Relaxed structures: P-4m2 InGaAs2(100) [zincblende (110)] on F-43m SiC(100)

3 cells of InGaAs2(100) on 8 of SiC(100), with [001] along [01-1]; the film is strained by +3.8% and −0.7% in the plane and −1.3% along its normal. The learned potential PET-MAD placed the film on the substrate, for up to three pairs of terminations. DFT then relaxed up to 6 Å on each side of the interface, with the rest of the substrate held and the rest of the film rigid, and the same atoms of each slab alone.

The interface (36 As, 72 C, 18 Ga, 18 In and 72 Si atoms), relaxed in r2SCAN+rVV10:
216
Lattice="0 6.1523 0 -12.3046 0 0 0 0 57.6" pbc="T T F"
C -10.768 0.035 7.155
C -4.616 0.035 7.155
C -7.692 3.111 7.155
C -1.54 3.111 7.155
Si -12.042 0.003 8.313
Si -9.495 0.005 8.312
Si -5.89 0.003 8.313
Si -3.343 0.005 8.312
Si -8.966 3.08 8.313
Si -6.419 3.081 8.312
Si -2.813 3.08 8.313
Si -0.267 3.081 8.312
C -9.226 1.54 9.363
C -6.156 1.541 9.362
C -3.073 1.54 9.363
C -0.004 1.541 9.362
C -12.302 4.617 9.363
C -9.232 4.617 9.362
C -6.149 4.617 9.363
C -3.08 4.617 9.362
Si -7.69 1.529 10.463
Si -1.537 1.529 10.463
Si -10.766 1.551 10.461
Si -4.614 1.551 10.461
Si -10.766 4.606 10.463
Si -7.69 4.627 10.461
Si -4.614 4.606 10.463
Si -1.538 4.627 10.461
C -10.768 0.002 11.535
C -7.691 0.002 11.541
C -4.616 0.002 11.535
C -1.538 0.002 11.541
C -10.767 3.078 11.541
C -7.692 3.078 11.535
C -4.614 3.078 11.541
C -1.54 3.078 11.535
Si -9.23 0 12.632
Si -6.152 0 12.633
Si -3.078 0 12.632
Si 0 0 12.633
Si -9.228 3.077 12.633
Si -6.154 3.076 12.632
Si -3.076 3.077 12.633
Si -0.002 3.076 12.632
C -9.229 1.538 13.711
C -6.152 1.538 13.711
C -3.076 1.538 13.711
C 0 1.538 13.711
C -9.229 4.614 13.711
C -6.152 4.614 13.711
C -3.076 4.614 13.711
C 0 4.614 13.711
Si -10.767 1.538 14.798
Si -7.69 1.538 14.798
Si -4.614 1.538 14.798
Si -1.538 1.538 14.798
Si -10.767 4.614 14.798
Si -7.69 4.614 14.798
Si -4.614 4.614 14.798
Si -1.538 4.614 14.798
C -10.767 0 15.886
C -7.69 0 15.886
C -4.614 0 15.886
C -1.538 0 15.886
C -10.767 3.076 15.886
C -7.69 3.076 15.886
C -4.614 3.076 15.886
C -1.538 3.076 15.886
Si -9.229 0 16.974
Si -6.152 0 16.974
Si -3.076 0 16.974
Si 0 0 16.974
Si -9.229 3.076 16.974
Si -6.152 3.076 16.974
Si -3.076 3.076 16.974
Si 0 3.076 16.974
C -9.229 1.538 18.061
C -6.152 1.538 18.061
C -3.076 1.538 18.061
C 0 1.538 18.061
C -9.229 4.614 18.061
C -6.152 4.614 18.061
C -3.076 4.614 18.061
C 0 4.614 18.061
Si -10.767 1.538 19.149
Si -7.69 1.538 19.149
Si -4.614 1.538 19.149
Si -1.538 1.538 19.149
Si -10.767 4.614 19.149
Si -7.69 4.614 19.149
Si -4.614 4.614 19.149
Si -1.538 4.614 19.149
C -10.767 0 20.236
C -7.69 0 20.236
C -4.614 0 20.236
C -1.538 0 20.236
C -10.767 3.076 20.236
C -7.69 3.076 20.236
C -4.614 3.076 20.236
C -1.538 3.076 20.236
Si -9.224 0 21.337
Si -6.161 0.003 21.323
Si -3.068 0.004 21.309
Si -0.001 0.001 21.321
Si -9.221 3.075 21.343
Si -6.162 3.077 21.329
Si -3.073 3.081 21.317
Si -0.001 3.074 21.323
C -12.302 1.536 22.406
C -9.218 1.532 22.444
C -6.16 1.535 22.416
C -3.071 1.536 22.387
C -9.218 4.618 22.438
C -6.175 4.623 22.418
C -3.058 4.629 22.397
C -0.004 4.614 22.406
Si -4.611 4.641 23.443
Si -10.776 1.529 23.514
Si -7.674 1.524 23.548
Si -4.605 1.532 23.467
Si -1.54 1.54 23.477
Si -10.779 4.617 23.498
Si -1.526 4.621 23.506
Si -7.692 4.63 23.563
C -4.566 3.105 24.478
C -1.545 0.038 24.589
C -1.53 3.048 24.587
C -10.792 3.091 24.576
C -7.68 3.05 24.645
C -10.791 6.128 24.585
C -4.627 6.148 24.564
C -7.683 0.025 24.715
Si -6.04 3.107 25.592
Si -3.078 3.184 25.622
Si -3.094 6.058 25.642
Si -0.011 0.089 25.715
Si -0.006 2.994 25.726
Si -9.285 3.183 25.687
Si -6.087 0.018 25.803
Si -9.308 6.056 25.76
C -5.732 1.659 26.746
C -9.291 4.598 26.743
C -3.003 4.608 26.749
C -12.077 1.541 26.852
As -3.708 1.555 27.18
As -10.149 1.562 27.267
Ga -1.005 4.614 27.333
Ga -4.902 4.626 27.602
Ga -8.296 4.149 28.226
As -6.427 2.549 28.378
In -10.778 0.76 29.725
In -2.635 0.873 29.746
As -0.585 5.348 29.672
As -4.631 5.377 29.976
In -6.66 0.775 30.244
As -8.713 5.367 30.232
As -10.857 2.455 31.805
As -2.57 2.501 31.829
Ga -0.56 3.971 31.823
Ga -4.598 3.916 31.94
As -6.683 2.592 32.075
Ga -8.805 3.815 32.061
In -10.808 0.84 33.962
In -6.707 0.84 33.962
In -2.605 0.84 33.962
As -8.758 5.337 33.962
As -4.656 5.337 33.962
As -0.555 5.337 33.962
As -10.809 2.508 36.001
As -6.707 2.508 36.001
As -2.605 2.508 36.001
Ga -8.758 3.917 36
Ga -4.656 3.917 36
Ga -0.554 3.917 36
In -10.808 0.84 38.039
In -6.707 0.84 38.039
In -2.605 0.84 38.039
As -8.758 5.337 38.038
As -4.656 5.337 38.038
As -0.555 5.337 38.038
As -10.809 2.508 40.077
As -6.707 2.508 40.077
As -2.605 2.508 40.077
Ga -8.758 3.917 40.076
Ga -4.656 3.917 40.076
Ga -0.554 3.917 40.076
In -10.808 0.84 42.115
In -6.707 0.84 42.115
In -2.605 0.84 42.115
As -8.758 5.337 42.115
As -4.656 5.337 42.115
As -0.555 5.337 42.115
As -10.809 2.508 44.153
As -6.707 2.508 44.153
As -2.605 2.508 44.153
Ga -8.758 3.917 44.153
Ga -4.656 3.917 44.153
Ga -0.554 3.917 44.153
In -10.806 0.835 46.173
In -6.705 0.835 46.173
In -2.603 0.835 46.173
As -8.757 5.316 46.196
As -4.655 5.316 46.196
As -0.553 5.316 46.196
As -10.807 2.513 48.245
As -6.706 2.513 48.245
As -2.604 2.513 48.245
Ga -8.755 3.928 48.285
Ga -4.654 3.928 48.285
Ga -0.552 3.928 48.285
In -10.813 0.42 49.786
In -6.712 0.42 49.786
In -2.61 0.42 49.786
As -8.763 5.146 50.437
As -4.661 5.146 50.437
As -0.559 5.146 50.437

The strained slab of P-4m2 InGaAs2(100) [zincblende (110)] alone (36 As, 18 Ga and 18 In atoms), relaxed in r2SCAN+rVV10:
72
Lattice="0 6.1523 0 -12.3046 0 0 0 0 36" pbc="T T F"
As -10.784 2.436 6.572
As -6.683 2.437 6.573
As -2.581 2.437 6.573
Ga -8.734 3.547 7.346
Ga -4.632 3.547 7.346
Ga -0.53 3.546 7.346
In -10.783 0.9 8.749
In -6.681 0.901 8.75
In -2.58 0.9 8.75
As -8.732 5.404 8.93
As -4.63 5.404 8.93
As -0.529 5.404 8.93
As -10.783 2.512 10.881
As -6.681 2.513 10.881
As -2.579 2.513 10.881
Ga -8.732 3.937 10.95
Ga -4.63 3.937 10.95
Ga -0.528 3.937 10.95
In -10.783 0.876 12.956
In -6.682 0.876 12.956
In -2.58 0.876 12.956
As -8.733 5.374 12.956
As -4.631 5.374 12.956
As -0.53 5.374 12.956
As -10.784 2.544 14.994
As -6.682 2.544 14.994
As -2.58 2.544 14.994
Ga -8.733 3.954 14.994
Ga -4.631 3.954 14.994
Ga -0.529 3.954 14.994
In -10.783 0.876 17.032
In -6.682 0.876 17.032
In -2.58 0.876 17.032
As -8.733 5.374 17.032
As -4.631 5.374 17.032
As -0.53 5.374 17.032
As -10.784 2.544 19.071
As -6.682 2.544 19.071
As -2.58 2.544 19.071
Ga -8.733 3.954 19.07
Ga -4.631 3.954 19.07
Ga -0.529 3.954 19.07
In -10.783 0.876 21.109
In -6.682 0.876 21.109
In -2.58 0.876 21.109
As -8.733 5.374 21.108
As -4.631 5.374 21.108
As -0.53 5.374 21.108
As -10.784 2.544 23.147
As -6.682 2.544 23.147
As -2.58 2.544 23.147
Ga -8.733 3.954 23.146
Ga -4.631 3.954 23.146
Ga -0.529 3.954 23.146
In -10.781 0.871 25.167
In -6.68 0.871 25.167
In -2.578 0.871 25.167
As -8.732 5.353 25.19
As -4.63 5.353 25.19
As -0.529 5.353 25.19
As -10.782 2.55 27.239
As -6.681 2.55 27.239
As -2.579 2.55 27.239
Ga -8.73 3.964 27.279
Ga -4.629 3.964 27.279
Ga -0.527 3.964 27.279
In -10.788 0.456 28.78
In -6.687 0.456 28.78
In -2.585 0.456 28.78
As -8.738 5.182 29.431
As -4.636 5.182 29.431
As -0.535 5.182 29.431

The interface (36 As, 72 C, 18 Ga, 18 In and 72 Si atoms), relaxed in r2SCAN+rVV10:
216
Lattice="0 6.1523 0 -12.3046 0 0 0 0 57.6" pbc="T T F"
C -10.768 0.035 6.932
C -4.616 0.035 6.932
C -7.692 3.111 6.932
C -1.54 3.111 6.932
Si -12.042 0.003 8.09
Si -9.495 0.005 8.089
Si -5.89 0.003 8.09
Si -3.343 0.005 8.089
Si -8.966 3.08 8.09
Si -6.419 3.081 8.089
Si -2.813 3.08 8.09
Si -0.267 3.081 8.089
C -9.226 1.54 9.14
C -6.156 1.541 9.14
C -3.073 1.54 9.14
C -0.004 1.541 9.14
C -12.302 4.617 9.14
C -9.232 4.617 9.14
C -6.149 4.617 9.14
C -3.08 4.617 9.14
Si -7.69 1.529 10.24
Si -1.537 1.529 10.24
Si -10.766 1.551 10.238
Si -4.614 1.551 10.238
Si -10.766 4.606 10.24
Si -7.69 4.627 10.238
Si -4.614 4.606 10.24
Si -1.538 4.627 10.238
C -10.768 0.002 11.313
C -7.691 0.002 11.318
C -4.616 0.002 11.313
C -1.538 0.002 11.318
C -10.767 3.078 11.318
C -7.692 3.078 11.313
C -4.614 3.078 11.318
C -1.54 3.078 11.313
Si -9.23 0 12.409
Si -6.152 0 12.41
Si -3.078 0 12.409
Si 0 0 12.41
Si -9.228 3.077 12.41
Si -6.154 3.076 12.409
Si -3.076 3.077 12.41
Si -0.002 3.076 12.409
C -9.229 1.538 13.488
C -6.152 1.538 13.488
C -3.076 1.538 13.488
C 0 1.538 13.488
C -9.229 4.614 13.488
C -6.152 4.614 13.488
C -3.076 4.614 13.488
C 0 4.614 13.488
Si -10.767 1.538 14.575
Si -7.69 1.538 14.575
Si -4.614 1.538 14.575
Si -1.538 1.538 14.575
Si -10.767 4.614 14.575
Si -7.69 4.614 14.575
Si -4.614 4.614 14.575
Si -1.538 4.614 14.575
C -10.767 0 15.663
C -7.69 0 15.663
C -4.614 0 15.663
C -1.538 0 15.663
C -10.767 3.076 15.663
C -7.69 3.076 15.663
C -4.614 3.076 15.663
C -1.538 3.076 15.663
Si -9.229 0 16.751
Si -6.152 0 16.751
Si -3.076 0 16.751
Si 0 0 16.751
Si -9.229 3.076 16.751
Si -6.152 3.076 16.751
Si -3.076 3.076 16.751
Si 0 3.076 16.751
C -9.229 1.538 17.838
C -6.152 1.538 17.838
C -3.076 1.538 17.838
C 0 1.538 17.838
C -9.229 4.614 17.838
C -6.152 4.614 17.838
C -3.076 4.614 17.838
C 0 4.614 17.838
Si -10.767 1.538 18.926
Si -7.69 1.538 18.926
Si -4.614 1.538 18.926
Si -1.538 1.538 18.926
Si -10.767 4.614 18.926
Si -7.69 4.614 18.926
Si -4.614 4.614 18.926
Si -1.538 4.614 18.926
C -10.767 0 20.014
C -7.69 0 20.014
C -4.614 0 20.014
C -1.538 0 20.014
C -10.767 3.076 20.014
C -7.69 3.076 20.014
C -4.614 3.076 20.014
C -1.538 3.076 20.014
Si -6.149 0 21.104
Si -3.08 0.003 21.108
Si 0.001 0.005 21.114
Si -9.228 3.075 21.095
Si -6.15 3.077 21.094
Si -3.08 3.077 21.103
Si 0.001 3.078 21.11
Si -9.229 6.151 21.099
C -12.301 1.545 22.207
C -9.235 1.54 22.179
C -6.147 1.548 22.187
C -3.084 1.545 22.2
C -12.302 4.615 22.203
C -9.217 4.608 22.178
C -6.151 4.604 22.188
C -3.091 4.611 22.184
Si -7.694 1.546 23.248
Si -10.761 1.554 23.301
Si -4.619 1.553 23.296
Si -1.54 1.559 23.298
Si -10.739 4.606 23.274
Si -7.686 4.596 23.269
Si -4.621 4.601 23.281
Si -1.56 4.612 23.276
C -7.668 0.01 24.318
C -1.563 0.007 24.339
C -10.744 3.097 24.388
C -7.695 3.053 24.373
C -4.614 3.097 24.428
C -1.557 3.091 24.377
C -10.735 6.14 24.354
C -4.644 6.137 24.36
Si -9.185 6.122 25.377
Si -3.096 6.051 25.393
Si -0.002 6.132 25.428
Si -6.175 0.054 25.475
Si -6.176 2.973 25.508
Si -9.227 3.073 25.494
Si -0.006 3.14 25.505
Si -3.045 3.174 25.53
C -12.294 1.547 26.382
C -6.108 1.491 26.589
C -8.927 4.648 26.575
C -3.118 4.675 26.594
As -6.883 4.594 27.09
In -4.086 1.467 27.563
In -8.092 1.411 27.651
As -2.485 5.439 28.244
As -9.844 5.466 28.2
In -0.071 0.638 28.257
As -8.243 2.518 30.025
As -4.156 2.568 29.962
As -0.014 2.583 30.056
Ga -2.103 3.933 30.11
Ga -10.234 3.952 30.081
Ga -6.22 3.822 30.231
In -4.122 0.889 32.021
In -8.271 0.847 32.065
In -0.037 0.906 32.06
As -10.315 5.378 32.096
As -6.186 5.415 32.077
As -2.078 5.395 32.097
As -8.245 2.538 34.103
As -4.143 2.538 34.103
As -0.042 2.538 34.103
Ga -10.295 3.948 34.102
Ga -6.194 3.948 34.102
Ga -2.092 3.948 34.102
In -8.244 0.87 36.141
In -4.143 0.87 36.141
In -0.041 0.87 36.141
As -10.295 5.367 36.141
As -6.194 5.367 36.141
As -2.092 5.367 36.141
As -8.245 2.538 38.179
As -4.143 2.538 38.179
As -0.042 2.538 38.179
Ga -10.295 3.948 38.179
Ga -6.194 3.948 38.179
Ga -2.092 3.948 38.179
In -8.244 0.87 40.217
In -4.143 0.87 40.217
In -0.041 0.87 40.217
As -10.295 5.367 40.217
As -6.194 5.367 40.217
As -2.092 5.367 40.217
As -8.245 2.538 42.255
As -4.143 2.538 42.255
As -0.042 2.538 42.255
Ga -10.295 3.948 42.255
Ga -6.194 3.948 42.255
Ga -2.092 3.948 42.255
In -8.244 0.87 44.293
In -4.143 0.87 44.293
In -0.041 0.87 44.293
As -10.295 5.367 44.293
As -6.194 5.367 44.293
As -2.092 5.367 44.293
Ga -10.292 3.929 46.304
Ga -6.191 3.929 46.304
Ga -2.089 3.929 46.304
As -8.242 2.501 46.364
As -4.14 2.501 46.364
As -0.039 2.501 46.364
As -10.296 5.391 48.323
As -6.194 5.391 48.323
As -2.092 5.391 48.323
In -8.242 0.895 48.503
In -4.141 0.895 48.503
In -0.039 0.895 48.503
Ga -10.298 3.556 49.926
Ga -6.197 3.556 49.926
Ga -2.095 3.556 49.926
As -8.248 2.432 50.683
As -4.146 2.432 50.683
As -0.045 2.432 50.683

The strained slab of P-4m2 InGaAs2(100) [zincblende (110)] alone (36 As, 18 Ga and 18 In atoms), relaxed in r2SCAN+rVV10:
72
Lattice="0 6.1523 0 -12.3046 0 0 0 0 36" pbc="T T F"
As -10.29 5.072 6.577
As -6.189 5.072 6.577
As -2.087 5.072 6.577
In -8.24 0.345 7.216
In -4.138 0.345 7.216
In -0.037 0.345 7.216
Ga -10.288 3.862 8.723
Ga -6.187 3.862 8.723
Ga -2.085 3.862 8.723
As -8.238 2.441 8.751
As -4.136 2.441 8.751
As -0.035 2.44 8.751
In -8.237 0.762 10.824
In -4.136 0.762 10.824
In -0.034 0.762 10.824
As -10.288 5.246 10.813
As -6.187 5.246 10.813
As -2.085 5.246 10.813
As -8.238 2.431 12.852
As -4.136 2.431 12.852
As -0.035 2.431 12.852
Ga -10.288 3.841 12.852
Ga -6.187 3.841 12.852
Ga -2.085 3.841 12.852
In -8.238 0.763 14.89
In -4.136 0.763 14.89
In -0.034 0.763 14.89
As -10.289 5.261 14.89
As -6.187 5.261 14.89
As -2.085 5.261 14.89
As -8.238 2.431 16.928
As -4.136 2.431 16.928
As -0.035 2.431 16.928
Ga -10.288 3.841 16.928
Ga -6.187 3.841 16.928
Ga -2.085 3.841 16.928
In -8.238 0.763 18.966
In -4.136 0.763 18.966
In -0.034 0.763 18.966
As -10.289 5.261 18.966
As -6.187 5.261 18.966
As -2.085 5.261 18.966
As -8.238 2.431 21.004
As -4.136 2.431 21.004
As -0.035 2.431 21.004
Ga -10.288 3.841 21.004
Ga -6.187 3.841 21.004
Ga -2.085 3.841 21.004
In -8.238 0.763 23.043
In -4.136 0.763 23.043
In -0.034 0.763 23.043
As -10.289 5.261 23.042
As -6.187 5.261 23.042
As -2.085 5.261 23.042
As -8.235 2.394 25.113
As -4.133 2.394 25.113
As -0.032 2.394 25.113
Ga -10.285 3.822 25.053
Ga -6.184 3.822 25.053
Ga -2.082 3.822 25.053
As -10.289 5.284 27.073
As -6.187 5.284 27.073
As -2.086 5.284 27.073
In -8.235 0.789 27.252
In -4.134 0.789 27.252
In -0.032 0.789 27.252
Ga -10.291 3.449 28.675
Ga -6.19 3.449 28.675
Ga -2.088 3.449 28.675
As -8.241 2.325 29.433
As -4.139 2.325 29.433
As -0.038 2.325 29.433

The interface (36 As, 72 C, 18 Ga, 18 In and 72 Si atoms), relaxed in r2SCAN+rVV10:
216
Lattice="0 6.1523 0 -12.3046 0 0 0 0 57.6" pbc="T T F"
Si -10.776 1.548 6.58
Si -4.624 1.548 6.58
Si -7.7 4.625 6.58
Si -1.548 4.625 6.58
C -10.766 0.67 8.219
C -4.614 0.67 8.219
C -10.767 2.413 8.223
C -4.614 2.413 8.223
C -7.69 3.746 8.219
C -1.538 3.746 8.219
C -7.691 5.489 8.223
C -1.538 5.489 8.223
Si -9.23 0.002 9.16
Si -6.152 0.004 9.16
Si -3.078 0.002 9.16
Si 0 0.004 9.16
Si -9.229 3.081 9.16
Si -6.154 3.078 9.16
Si -3.076 3.081 9.16
Si -0.002 3.078 9.16
C -9.147 1.541 10.264
C -6.234 1.541 10.265
C -2.994 1.541 10.264
C -0.082 1.541 10.265
C -12.223 4.617 10.264
C -9.31 4.617 10.265
C -6.071 4.617 10.264
C -3.158 4.617 10.265
Si -10.767 1.541 11.326
Si -4.615 1.541 11.326
Si -7.691 4.617 11.326
Si -1.539 4.617 11.326
Si -7.691 1.54 11.397
Si -1.538 1.54 11.397
Si -10.767 4.616 11.397
Si -4.615 4.616 11.397
C -10.767 0.017 12.446
C -4.615 0.017 12.446
C -10.767 3.063 12.446
C -7.691 3.093 12.446
C -4.615 3.063 12.446
C -1.538 3.093 12.446
C -7.691 6.139 12.446
C -1.538 6.139 12.446
Si -9.229 0 13.532
Si -6.152 0 13.532
Si -3.076 0 13.532
Si 0 0 13.532
Si -9.229 3.076 13.532
Si -6.152 3.076 13.532
Si -3.076 3.076 13.532
Si 0 3.076 13.532
C -9.229 1.538 14.62
C -6.152 1.538 14.62
C -3.076 1.538 14.62
C 0 1.538 14.62
C -9.229 4.614 14.62
C -6.152 4.614 14.62
C -3.076 4.614 14.62
C 0 4.614 14.62
Si -10.767 1.538 15.707
Si -7.69 1.538 15.707
Si -4.614 1.538 15.707
Si -1.538 1.538 15.707
Si -10.767 4.614 15.707
Si -7.69 4.614 15.707
Si -4.614 4.614 15.707
Si -1.538 4.614 15.707
C -10.767 0 16.795
C -7.69 0 16.795
C -4.614 0 16.795
C -1.538 0 16.795
C -10.767 3.076 16.795
C -7.69 3.076 16.795
C -4.614 3.076 16.795
C -1.538 3.076 16.795
Si -9.229 0 17.882
Si -6.152 0 17.882
Si -3.076 0 17.882
Si 0 0 17.882
Si -9.229 3.076 17.882
Si -6.152 3.076 17.882
Si -3.076 3.076 17.882
Si 0 3.076 17.882
C -9.229 1.538 18.97
C -6.152 1.538 18.97
C -3.076 1.538 18.97
C 0 1.538 18.97
C -9.229 4.614 18.97
C -6.152 4.614 18.97
C -3.076 4.614 18.97
C 0 4.614 18.97
Si -10.767 1.538 20.058
Si -7.69 1.538 20.058
Si -4.614 1.538 20.058
Si -1.538 1.538 20.058
Si -10.767 4.614 20.058
Si -7.69 4.614 20.058
Si -4.614 4.614 20.058
Si -1.538 4.614 20.058
C -7.686 3.075 21.129
C -4.628 3.076 21.12
C -7.713 6.149 21.124
C -4.602 6.148 21.114
C -10.771 0.004 21.183
C -1.522 0.006 21.174
C -10.794 3.078 21.166
C -1.5 3.077 21.157
Si -6.156 6.131 22.148
Si -3.083 0.001 22.226
Si -9.231 3.08 22.191
Si -6.155 3.062 22.223
Si -3.072 3.081 22.159
Si -12.297 0.019 22.321
Si -9.221 6.15 22.262
Si -12.299 3.09 22.351
C -6.148 1.44 23.241
C -3.106 1.606 23.247
C -3.091 4.553 23.248
C -9.198 1.612 23.303
C -9.208 4.543 23.314
C -6.162 4.667 23.264
C -12.297 1.514 23.519
C -12.3 4.683 23.485
Si -4.635 1.524 24.338
Si -4.628 4.593 24.334
Si -7.638 1.524 24.365
Si -7.654 4.579 24.406
Si -1.713 1.572 24.489
Si -10.652 4.621 24.523
Si -1.67 4.629 24.47
Si -10.603 1.582 24.552
C -6.968 3.018 25.325
C -5.245 3.059 25.271
C -8.245 6.147 25.309
C -4.057 6.132 25.252
C -9.908 0.014 25.446
C -2.367 0.028 25.387
C -1.651 3.121 25.569
C -10.768 3.137 25.672
Si -0.092 2.837 26.409
Si -6.015 2.878 26.925
Si -8.865 0.006 27.045
Si -3.407 5.981 26.951
In -2.689 3.59 27.679
In -10.067 3.681 27.939
As -4.357 1.615 28.257
In -6.881 4.751 28.327
As -8.239 1.855 28.42
As -0.255 2.521 28.628
As -10.537 5.409 30.2
As -2.331 5.358 30.201
Ga -0.317 0.61 30.446
Ga -4.3 0.64 30.568
Ga -8.61 0.755 30.599
As -6.497 5.604 30.696
As -0.302 2.123 32.424
In -10.635 3.869 32.358
In -2.295 3.864 32.364
As -8.597 2.218 32.53
As -4.339 2.181 32.475
In -6.455 3.701 32.488
Ga -8.514 0.716 34.472
Ga -4.412 0.716 34.472
Ga -0.31 0.716 34.472
As -10.565 5.458 34.472
As -6.463 5.458 34.472
As -2.361 5.458 34.472
As -8.514 2.136 36.51
As -4.412 2.136 36.51
As -0.311 2.136 36.51
In -10.564 3.791 36.51
In -6.463 3.791 36.51
In -2.361 3.791 36.51
Ga -8.514 0.716 38.548
Ga -4.412 0.716 38.548
Ga -0.31 0.716 38.548
As -10.565 5.458 38.548
As -6.463 5.458 38.548
As -2.361 5.458 38.548
As -8.514 2.136 40.586
As -4.412 2.136 40.586
As -0.311 2.136 40.586
In -10.564 3.791 40.587
In -6.463 3.791 40.587
In -2.361 3.791 40.587
Ga -8.514 0.716 42.624
Ga -4.412 0.716 42.624
Ga -0.31 0.716 42.624
As -10.565 5.458 42.625
As -6.463 5.458 42.625
As -2.361 5.458 42.625
As -8.514 2.136 44.663
As -4.412 2.136 44.663
As -0.311 2.136 44.663
In -10.564 3.791 44.663
In -6.463 3.791 44.663
In -2.361 3.791 44.663
Ga -8.511 0.697 46.673
Ga -4.409 0.697 46.673
Ga -0.308 0.697 46.673
As -10.562 5.421 46.734
As -6.46 5.421 46.734
As -2.358 5.421 46.734
As -8.514 2.16 48.693
As -4.412 2.16 48.693
As -0.311 2.16 48.693
In -10.562 3.816 48.873
In -6.461 3.816 48.873
In -2.359 3.816 48.873
Ga -8.517 0.324 50.295
Ga -4.415 0.324 50.295
Ga -0.314 0.324 50.295
As -10.568 5.352 51.053
As -6.466 5.352 51.053
As -2.365 5.352 51.053
